Relaxed structures from a DFT study of an O vacancy near the interface of SiO2 on Si0.75Ge0.25(001) strained to Si

They can include metastable forms and reference structures, such as a clean host or a free molecule. Learned potentials proposed many of the starting structures, and made any amorphous part.

A periodic cell (Ge40H12O137Si226), relaxed in HSE06:
415
Lattice="10.8886 10.8886 0 -10.8886 10.8886 0 0.5327 0.1803 30.2467" pbc="T T T"
O -8.045 8.218 0.17
O 2.818 8.198 0.16
O -2.564 2.719 0.26
O -2.541 13.616 0.273
Si 1.665 7.102 0.605
Si -6.922 9.34 0.632
Si 3.93 9.329 0.631
Si 4.404 15.034 0.63
Si 1.688 18.013 0.613
Si 1.297 1.291 0.721
Si -1.725 9.125 0.735
Si 1.258 12.207 0.702
Si -6.467 15.02 0.69
Si -1.725 20.021 0.746
Si -1.442 3.785 0.834
Si -3.419 7.39 0.771
Si -3.621 12.47 0.767
Si 7.241 12.468 0.758
Si -3.422 18.288 0.78
Si -1.435 14.69 0.867
Si 2.822 5.431 1.872
Si -5.289 8.216 1.95
Si 5.583 8.219 1.945
Si 2.831 16.328 1.865
Si -2.563 5.529 1.974
Si 0.099 8.21 1.968
Si -8.05 10.935 1.977
Si 2.793 10.93 1.957
Si 5.673 13.669 2.044
Si -2.566 16.43 1.99
Si 0.106 19.11 1.97
Si -2.581 10.86 2.094
Si 8.291 10.866 2.091
Si -5.187 13.657 2.077
Si 0.054 2.617 2.178
Si 0.056 13.517 2.202
Si 1.508 4.074 3.322
Si -6.671 6.796 3.266
Si 4.21 6.795 3.267
Si -9.405 9.563 3.345
Si 1.47 9.555 3.346
Si -6.667 12.299 3.332
Si 4.195 12.302 3.302
Si 1.517 14.977 3.326
Si -3.893 4.155 3.391
Si -1.186 6.814 3.374
Si -4.018 9.562 3.407
Si 6.858 9.563 3.403
Si -3.88 15.048 3.412
Si -1.179 17.714 3.378
Si -1.27 12.18 3.524
Si 9.612 12.183 3.514
Ge -5.347 5.459 4.743
Si -8.011 8.181 4.663
Si -2.584 8.193 4.713
Si 2.873 8.181 4.661
Si -8.009 13.653 4.717
Si 2.879 13.655 4.714
Ge -5.35 16.349 4.745
Si -2.588 19.088 4.71
Si -2.581 2.764 4.778
Ge 0.145 5.418 4.755
Ge 0.128 10.827 4.84
Ge -5.369 10.918 4.787
Ge 5.502 10.927 4.769
Si -2.572 13.652 4.791
Ge 0.149 16.314 4.759
Ge 0.128 21.722 4.83
Ge -3.939 6.844 6.148
Ge 1.539 6.835 6.13
Si -6.724 9.51 6.138
Si 4.161 9.514 6.131
Ge -3.939 17.736 6.145
Ge 1.542 17.728 6.135
Si -1.223 4.066 6.17
Si -1.272 9.483 6.189
Ge -9.368 12.287 6.151
Ge -3.955 12.303 6.181
Ge 1.522 12.288 6.152
Ge 6.924 12.303 6.169
Si -6.692 14.977 6.152
Si -1.215 14.958 6.176
Si 4.199 14.975 6.15
Si -1.272 20.377 6.182
Si -2.577 5.43 7.52
Si 2.875 5.449 7.541
Si -5.344 8.201 7.529
Si 0.117 8.157 7.529
Si 5.543 8.205 7.522
Si -8.038 10.875 7.53
Si -2.59 10.887 7.547
Si 2.851 10.875 7.529
Si 8.293 10.889 7.538
Si -5.341 13.655 7.548
Si 5.548 13.653 7.547
Si -2.578 16.321 7.518
Si 2.876 16.335 7.541
Si 0.115 19.05 7.528
Si 0.124 2.733 7.554
Si 0.128 13.621 7.558
Si 1.518 4.07 8.887
Si -1.235 6.795 8.876
Si 4.205 6.839 8.902
Si -3.967 9.536 8.892
Si 1.485 9.513 8.879
Si 6.921 9.536 8.887
Si -6.703 12.277 8.865
Si -1.251 12.265 8.911
Si 4.187 12.274 8.864
Si 9.634 12.264 8.906
Si -3.933 14.974 8.892
Si 1.52 14.958 8.89
Si 6.956 14.97 8.892
Si -1.237 17.686 8.874
Si 4.205 17.724 8.906
Si 1.482 20.403 8.88
Si -2.592 8.16 10.218
Si -2.596 19.049 10.217
Ge 0.122 5.408 10.265
Si 2.848 8.199 10.275
Ge -5.36 10.917 10.264
Ge 0.111 10.861 10.282
Ge 5.529 10.913 10.263
Si -8.006 13.628 10.268
Si -2.591 13.635 10.292
Si 2.882 13.623 10.268
Si 8.297 13.632 10.292
Ge -5.311 16.333 10.279
Ge 0.118 16.299 10.264
Ge 5.579 16.328 10.28
Si 2.845 19.087 10.274
Ge 0.107 21.752 10.282
Si -1.286 9.474 11.634
Si 9.599 9.472 11.632
Si -1.231 4.064 11.69
Ge -3.911 6.827 11.691
Ge 1.516 6.79 11.678
Si -6.727 9.571 11.667
Si 4.165 9.568 11.671
Ge -9.357 12.258 11.671
Ge -3.999 12.306 11.707
Ge 1.534 12.252 11.674
Ge 6.893 12.298 11.706
Si -6.666 14.96 11.681
Si -1.233 14.955 11.692
Si 4.224 14.951 11.678
Ge -3.915 17.718 11.695
Ge 1.513 17.679 11.679
Si 0.148 2.719 13.036
Si 0.047 8.108 13.007
Si -5.343 8.232 12.98
Si 5.545 8.232 12.994
Si -2.658 10.816 12.979
Si 8.231 10.811 12.984
Si 0.145 13.604 13.033
Si 0.043 18.998 13.007
Si -2.553 5.422 13.086
Si 2.918 5.425 13.069
Si -8.031 10.901 13.124
Si 2.859 10.894 13.128
Si -2.555 16.314 13.091
Si 2.916 16.305 13.059
Si -5.36 13.678 13.161
Si 5.528 13.664 13.157
Si -1.279 12.176 14.238
Si 9.618 12.17 14.236
Si 1.425 9.428 14.315
Si 1.423 20.323 14.309
Si 1.552 4.052 14.398
Si 4.261 6.884 14.377
Si -4.017 9.52 14.404
Si 6.878 9.514 14.419
Si 1.557 14.928 14.393
Si 4.264 17.765 14.354
Si -1.25 6.798 14.484
Si -6.718 12.311 14.549
Si -3.915 15.023 14.499
Si 6.977 15.008 14.483
Si -1.247 17.684 14.489
Si 4.176 12.295 14.554
Si 0.006 10.75 15.575
Si 10.901 10.753 15.586
Si 2.802 8.154 15.715
Si -2.516 13.531 15.685
Si 8.376 13.524 15.675
Si 2.805 19.036 15.684
Ge 0.2 5.412 15.801
Ge -5.121 5.725 15.821
Si -2.641 8.206 15.787
Si 8.257 8.201 15.804
Ge 0.205 16.286 15.792
Si 3.013 2.974 15.939
Ge 5.772 5.746 15.853
Ge -5.316 10.909 15.879
Ge 5.577 10.899 15.896
Si 3.014 13.846 15.938
O 1.06 0.881 16.325
O 1.067 11.759 16.308
Si -0.823 3.617 16.954
Si -0.809 14.494 16.959
Si 4.198 4.604 17.084
Si 1.8 6.573 17.131
Si -6.929 9.601 17.071
Si 3.968 9.598 17.11
Si -1.492 9.748 17.062
Si 9.409 9.745 17.074
Si -3.602 12.044 17.125
Si 7.299 12.041 17.125
Si 4.203 15.479 17.069
Si 1.812 17.452 17.1
Si 0.802 2.02 17.448
O 2.308 2.634 17.436
Si 0.808 12.885 17.442
O 2.313 13.502 17.437
Ge -3.958 7.149 17.484
Ge 6.945 7.17 17.528
O 3.015 5.603 17.648
O -2.527 10.904 17.616
O 8.37 10.9 17.626
O 3.023 16.484 17.625
H -7.858 10.522 17.779
H 3.041 10.531 17.804
H -1.279 3.997 18.302
O -5.882 14.862 18.348
H -1.238 14.875 18.315
O 5.014 14.864 18.338
O 1.084 7.213 18.446
O -0.914 8.952 18.372
O -4.109 12.893 18.421
O 6.803 12.905 18.414
O 1.103 18.103 18.41
O -0.898 19.841 18.387
Si -5.563 8.531 18.584
Si 5.343 8.552 18.642
O 0.318 1.27 18.792
O 0.324 12.111 18.776
Si -4.574 14.287 19.092
Si 6.306 14.279 19.1
O -3.337 15.342 19.108
Si -0.253 18.56 19.147
O -3.361 4.462 19.172
O -1.314 6.417 19.185
Si -0.285 7.681 19.159
O -1.284 17.299 19.181
Si -2.889 6.013 19.38
O -4.942 9.808 19.42
Si -2.851 16.876 19.4
O 5.92 9.85 19.483
O -6.168 7.518 19.732
O 4.789 7.514 19.795
Si 0.062 1.264 20.381
Si 0.038 12.125 20.36
O 0.071 8.183 20.649
O 5.819 13.941 20.586
O -5.021 14.008 20.603
O 0.156 19.041 20.633
O -1.55 12.051 20.711
O 9.366 12.107 20.758
Si -5.228 10.372 20.913
O 0.656 13.495 20.916
O 0.729 2.605 20.95
O -3.147 6.332 20.963
Si 5.661 10.384 20.993
O -10.17 10.783 20.957
O 0.719 10.785 20.979
O -6.187 11.664 20.951
O -3.051 17.082 21.011
O 4.637 11.627 21.089
O 3.245 13.825 21.242
Si -6.347 7.662 21.339
O -7.572 13.822 21.323
Si 4.653 7.615 21.411
O -3.815 10.801 21.529
Si -6.108 13.194 21.471
Si 4.701 13.199 21.475
Si 0.061 9.459 21.641
O 7.064 10.918 21.559
O 1.595 15.844 21.647
Si 0.054 20.337 21.591
O -5.973 9.19 21.74
O 3.023 18.151 21.708
O 1.67 4.933 21.755
O 3.141 7.209 21.8
O 5.036 9.139 21.832
O 9.366 9.731 21.845
Si 8.614 11.161 21.848
Si 1.78 14.226 21.803
Si 1.843 3.311 21.871
Si -2.302 11.182 21.865
O -1.473 9.804 22.037
O 5.62 6.59 22.19
O -5.381 6.673 22.161
Si -3.885 6.127 22.396
Si -3.789 16.892 22.449
Si 2.321 16.967 22.554
Si 2.45 6.026 22.656
O -3.918 4.573 22.869
O 0.875 9.097 22.976
O -5.549 13.284 22.988
O 5.202 13.43 22.996
O -3.808 15.345 22.965
O 0.784 20.057 22.993
O -2.308 12.034 23.229
O 8.744 11.845 23.295
O 1.531 13.705 23.307
O 1.574 2.753 23.358
O 3.607 5.185 23.414
O 3.468 16.164 23.359
O -3.211 6.997 23.582
O -3.118 17.787 23.623
O 1.324 17.594 23.651
O 1.481 6.677 23.767
Si 6.191 14.404 23.828
Si -4.526 14.185 23.887
H 1.968 14.135 24.046
H 2.018 3.156 24.108
Si 0.703 8.032 24.174
Si 0.674 18.973 24.179
O -0.84 7.674 24.38
O -0.853 18.675 24.528
Si -3.035 12.372 24.637
Si 8.084 12.112 24.734
O 7.201 13.465 24.662
Si 4.068 4.991 24.941
Si -2.309 7.312 24.887
O 5.32 15.251 24.897
Si 3.914 16.033 24.893
O -5.455 15.009 24.956
Si -2.282 18.121 24.964
O -3.849 11.022 25.136
O 7.176 10.823 25.159
O 1.271 8.661 25.527
O 1.4 19.538 25.486
O 2.83 4.158 25.587
O 4.252 6.448 25.605
O 2.726 15.139 25.552
O 4.068 17.491 25.558
O -2.876 8.589 25.728
O -1.8 12.675 25.66
O -2.225 5.965 25.798
O 9.311 12.361 25.755
O -2.122 16.745 25.817
O 7.942 8.389 25.893
O -5.415 8.863 25.921
O 5.433 8.826 25.975
Si -4.018 9.695 26.078
H 2.859 10.56 26.078
H -8.061 10.654 26.067
Si 6.869 9.576 26.157
O 0.773 2.707 26.391
O 0.703 13.628 26.358
Si -6.318 7.707 26.632
Si -8.73 9.482 26.642
Si 4.571 7.629 26.667
Si 2.136 9.421 26.654
Si -0.811 13.208 26.819
Si 1.983 14.497 26.835
Si -0.731 2.28 26.859
Si 2.043 3.581 26.871
O -1.512 3.68 27.154
Si -1.933 5.252 27.221
O 3.212 8.319 27.212
O -7.608 8.461 27.259
O -1.499 14.585 27.342
Si -1.913 16.152 27.306
O 6.894 10.223 27.649
O -3.968 10.26 27.606
O 3.069 13.562 27.582
O 5.26 15.081 27.65
O -5.466 6.874 27.742
O -7.793 13.541 27.665
O -5.626 15.101 27.713
O 1.09 20.886 27.749
O 1.6 4.824 27.788
O 1.131 9.976 27.798
O 1.558 15.711 27.797
O -0.722 6.074 27.945
O 5.393 6.893 27.862
O -0.631 12.012 27.908
O -5.517 12.395 28.002
O 5.322 12.372 27.982
O -0.732 17.009 28.032
O -0.541 1.233 28.091
O -3.296 5.355 28.074
O -3.306 16.303 28.095
Si 4.529 13.755 28.247
Si -6.329 13.756 28.306
Si 6.009 16.365 28.324
Si -4.879 16.383 28.397
Si 0.105 10.809 28.732
Si -4.718 11.169 28.715
Si 6.124 11.162 28.719
Si 0.568 5.557 28.786
Si 11.034 10.812 28.78
Si 0.578 16.467 28.825
O -0.958 9.776 29.403
O 9.939 9.791 29.418
O 1.386 6.735 29.526
O -5.746 10.228 29.544
O 5.088 10.229 29.544
O 1.431 17.644 29.523
H -3.176 7.327 29.587
H -3.171 18.226 29.596
O -3.646 11.864 29.696
O 7.194 11.868 29.694
O 0.017 4.473 29.84
O 4.396 14.061 29.832
O -6.459 14.04 29.892
O 0.054 15.397 29.905
O 5.745 16.295 29.927
H 2.385 2.442 30.027
O 0.882 11.406 30.009
H 2.396 13.36 30.043
O -5.105 16.278 30.001
O -9.896 11.278 30.069
